Relaxed structures: R-3m BaTiF6(11-20) on P63mc BeO(11-20)

2 cells of BaTiF6(11-20) on 3 of BeO(11-20), with [1-102] along [1-101]; the film is strained by +2.9% and −2.7% in the plane and −0.2% along its normal. The learned potential PET-MAD placed the film on the substrate, for up to three pairs of terminations. DFT then relaxed up to 6 Å on each side of the interface, with the rest of the substrate held and the rest of the film rigid, and the same atoms of each slab alone.

The interface (10 Ba, 72 Be, 60 F, 72 O and 10 Ti atoms), relaxed in r2SCAN+rVV10:
224
Lattice="4.3662 4.657 0 -8.7324 4.657 0 0 0 48" pbc="T T F"
O -3.793 3.904 7.157
O 0.573 3.904 7.157
O -5.976 5.413 7.156
O -1.61 5.413 7.156
O 2.756 5.413 7.156
O -3.793 8.561 7.157
Be -0.107 0.61 7.337
Be -6.658 4.052 7.337
Be -2.291 4.052 7.337
Be 2.075 4.052 7.337
Be -4.474 5.266 7.337
Be -0.107 5.266 7.337
Be -2.18 1.57 8.42
Be -4.364 3.09 8.42
Be 0.002 3.09 8.42
Be -6.546 6.227 8.42
Be -2.18 6.227 8.42
Be -4.364 7.746 8.42
O 0.538 1.551 8.452
O -1.646 3.109 8.451
O 2.72 3.109 8.451
O -3.828 6.208 8.452
O 0.538 6.208 8.452
O -1.646 7.766 8.451
Be -0.004 0.772 9.825
Be -6.554 3.886 9.826
O -3.833 3.877 9.81
Be -2.188 3.886 9.826
O 0.533 3.877 9.81
Be 2.179 3.886 9.826
O -6.017 5.438 9.809
Be -4.371 5.429 9.825
O -1.651 5.438 9.809
Be -0.004 5.429 9.825
O 2.715 5.438 9.809
O -3.833 8.534 9.81
Be -2.183 1.552 11.147
O 0.533 1.552 11.147
Be -4.366 3.105 11.147
O -1.65 3.105 11.147
Be 0 3.105 11.147
O 2.716 3.105 11.147
Be -6.549 6.209 11.147
O -3.833 6.209 11.147
Be -2.183 6.209 11.147
O 0.533 6.209 11.147
Be -4.366 7.762 11.147
O -1.65 7.762 11.147
Be 0 0.776 12.491
Be -6.549 3.881 12.491
O -3.833 3.881 12.491
Be -2.183 3.881 12.491
O 0.533 3.881 12.491
Be 2.183 3.881 12.491
O -6.016 5.433 12.491
Be -4.366 5.433 12.491
O -1.65 5.433 12.491
Be 0 5.433 12.491
O 2.716 5.433 12.491
O -3.833 8.538 12.491
Be -2.183 1.552 13.836
O 0.533 1.552 13.836
Be -4.366 3.105 13.836
O -1.65 3.105 13.836
Be 0 3.105 13.836
O 2.716 3.105 13.836
Be -6.549 6.209 13.836
O -3.833 6.209 13.836
Be -2.183 6.209 13.836
O 0.533 6.209 13.836
Be -4.366 7.762 13.836
O -1.65 7.762 13.836
Be 0 0.776 15.18
Be -6.549 3.881 15.18
O -3.833 3.881 15.18
Be -2.183 3.881 15.18
O 0.533 3.881 15.18
Be 2.183 3.881 15.18
O -6.016 5.433 15.18
Be -4.366 5.433 15.18
O -1.65 5.433 15.18
Be 0 5.433 15.18
O 2.716 5.433 15.18
O -3.833 8.538 15.18
Be -2.183 1.552 16.525
O 0.533 1.552 16.525
Be -4.366 3.105 16.525
O -1.65 3.105 16.525
Be 0 3.105 16.525
O 2.716 3.105 16.525
Be -6.549 6.209 16.525
O -3.833 6.209 16.525
Be -2.183 6.209 16.525
O 0.533 6.209 16.525
Be -4.366 7.762 16.525
O -1.65 7.762 16.525
Be -0.005 0.781 17.87
Be -6.549 3.886 17.865
O -3.835 3.878 17.876
Be -2.186 3.875 17.868
O 0.537 3.885 17.866
Be 2.184 3.881 17.878
O -6.02 5.437 17.876
Be -4.372 5.427 17.868
O -1.646 5.429 17.857
Be 0.006 5.437 17.878
O 2.713 5.432 17.878
O -3.835 8.54 17.86
Be -2.186 1.553 19.227
O 0.525 1.554 19.203
Be -4.373 3.097 19.221
O -1.652 3.106 19.199
Be -0.003 3.11 19.187
O 2.717 3.108 19.232
Be -6.56 6.213 19.224
O -3.838 6.199 19.204
Be -2.184 6.207 19.166
O 0.53 6.208 19.232
Be -4.373 7.757 19.171
O -1.658 7.764 19.196
O -1.651 5.417 20.533
O -3.839 8.544 20.54
Be -0.001 0.781 20.598
Be -6.552 3.894 20.58
O -3.851 3.859 20.6
Be -2.197 3.875 20.584
O 0.55 3.9 20.563
Be 2.188 3.906 20.623
O -6.019 5.434 20.592
Be -4.386 5.386 20.589
Be 0.011 5.442 20.632
O 2.711 5.44 20.6
Be -0.108 2.943 21.628
Be -2.343 6.365 21.559
Be -4.478 7.582 21.596
O 0.582 1.602 21.832
O -1.604 3.101 21.819
O -3.822 6.226 21.841
O -1.678 7.686 21.818
Be -2.245 1.665 21.868
Be -4.481 2.999 21.851
O 2.776 3.114 21.939
Be -6.612 6.295 21.867
O 0.535 6.214 21.966
F -1.52 1.125 23.371
F -6.161 5.686 23.427
F -4.381 3.672 23.462
F 0.336 3.309 24.339
F -2.17 3.745 24.282
Ba 3.074 3.467 24.765
Ti -5.254 4.695 24.768
Ba -0.908 5.898 24.788
F -3.914 5.974 24.763
F -2.316 8.163 24.804
Ti -1.202 2.325 24.868
F 1.688 5.952 25.43
F -0.077 1.038 25.634
F -4.424 3.617 26.04
F -6.103 5.75 26.055
F -1.288 3.198 26.475
F 1.655 3.457 27.109
F -2.568 5.783 27.161
F -4.1 8.037 27.201
F 0.102 5.686 27.336
F -1.779 0.989 28.319
F -6.132 3.376 28.359
Ba -7.621 5.747 28.434
Ba -3.206 3.428 28.497
Ti 1.054 4.582 28.5
F -4.761 5.809 28.52
Ti -3.269 6.926 28.465
F -0.366 3.417 28.736
F 1.891 3.519 29.782
F -2.476 5.848 29.782
F 0.408 5.752 29.784
F -3.958 8.08 29.784
F -0.3 1.188 30.835
F -1.777 3.42 30.836
F -4.666 3.516 30.835
F -6.144 5.748 30.836
Ti -1.036 2.306 32.142
F 0.444 3.443 32.14
Ti -5.403 4.634 32.142
F -3.922 5.771 32.14
Ba -1.034 5.798 32.141
F 1.85 5.822 32.147
Ba -5.4 8.126 32.141
F -2.516 8.151 32.147
F -0.293 1.191 33.447
F -1.775 3.423 33.448
F -4.659 3.519 33.447
F -6.141 5.752 33.448
F 1.883 3.516 34.5
F 0.406 5.748 34.5
F -2.483 5.845 34.5
F -3.96 8.077 34.5
F -1.739 1.114 35.804
F -6.105 3.443 35.804
Ba -3.217 3.469 35.806
F -0.333 3.494 35.811
Ti 1.147 4.634 35.807
Ba -7.583 5.798 35.806
F -4.699 5.822 35.811
Ti -3.22 6.963 35.807
F 1.919 3.529 37.09
F 0.376 5.742 37.089
F -2.447 5.858 37.09
F -3.99 8.071 37.089
F -0.319 1.203 38.219
F -1.756 3.401 38.217
F -4.685 3.532 38.219
F -6.122 5.729 38.217
Ba -1.035 5.794 39.374
Ba -5.401 8.123 39.374
Ti -1.039 2.303 39.598
F 0.538 3.343 39.565
Ti -5.405 4.632 39.598
F -3.828 5.671 39.565
F 1.748 5.922 39.569
F -2.618 8.25 39.569
F -0.413 1.063 40.795
F -4.779 3.392 40.795
F -1.662 3.548 40.794
F -6.028 5.877 40.794

The strained slab of R-3m BaTiF6(11-20) alone (10 Ba, 60 F and 10 Ti atoms), relaxed in r2SCAN+rVV10:
80
Lattice="4.3662 4.657 0 -8.7324 4.657 0 0 0 30.72" pbc="T T F"
F -0.418 1.062 6.711
F -4.784 3.391 6.711
F -1.672 3.566 6.715
F -6.038 5.894 6.715
Ti -1.041 2.314 7.898
F 0.54 3.348 7.938
Ti -5.407 4.642 7.898
F -3.827 5.676 7.939
F 1.744 5.938 7.948
F -2.622 8.266 7.948
Ba -1.041 5.806 8.162
Ba -5.408 8.135 8.163
F -0.325 1.214 9.28
F -1.749 3.414 9.284
F -4.691 3.542 9.28
F -6.116 5.742 9.284
F 1.897 3.526 10.432
F 0.378 5.761 10.435
F -2.469 5.855 10.432
F -3.988 8.089 10.436
Ba -3.224 3.479 11.644
Ba -7.591 5.807 11.644
F -1.728 1.095 11.701
F -6.094 3.424 11.701
F -0.356 3.535 11.709
Ti 1.141 4.644 11.741
F -4.722 5.863 11.709
Ti -3.225 6.972 11.741
F 1.885 3.528 13.022
F 0.402 5.761 13.023
F -2.481 5.857 13.022
F -3.964 8.089 13.023
F -0.306 1.197 14.075
F -1.783 3.429 14.075
F -4.672 3.526 14.075
F -6.149 5.758 14.075
Ti -1.042 2.315 15.382
F 0.438 3.452 15.379
Ti -5.408 4.643 15.382
F -3.928 5.78 15.379
Ba -1.04 5.807 15.381
F 1.844 5.832 15.386
Ba -5.406 8.136 15.381
F -2.522 8.16 15.386
F -0.298 1.2 16.686
F -1.781 3.432 16.687
F -4.665 3.528 16.686
F -6.147 5.761 16.687
F 1.877 3.526 17.739
F 0.4 5.758 17.74
F -2.489 5.854 17.739
F -3.966 8.086 17.74
F -1.745 1.123 19.044
F -6.111 3.452 19.044
Ba -3.223 3.479 19.045
Ti 1.141 4.643 19.046
Ba -7.589 5.807 19.045
Ti -3.225 6.972 19.046
F -0.339 3.503 19.05
F -4.705 5.832 19.05
F 1.914 3.539 20.329
F 0.37 5.752 20.328
F -2.452 5.867 20.329
F -3.996 8.08 20.328
F -0.325 1.212 21.459
F -1.762 3.41 21.457
F -4.691 3.541 21.459
F -6.128 5.739 21.457
Ba -1.041 5.804 22.613
Ba -5.407 8.132 22.613
Ti -1.044 2.312 22.837
F 0.532 3.352 22.805
Ti -5.411 4.641 22.837
F -3.834 5.68 22.805
F 1.742 5.931 22.809
F -2.624 8.259 22.809
F -0.419 1.072 24.035
F -4.785 3.401 24.035
F -1.668 3.558 24.033
F -6.034 5.886 24.033
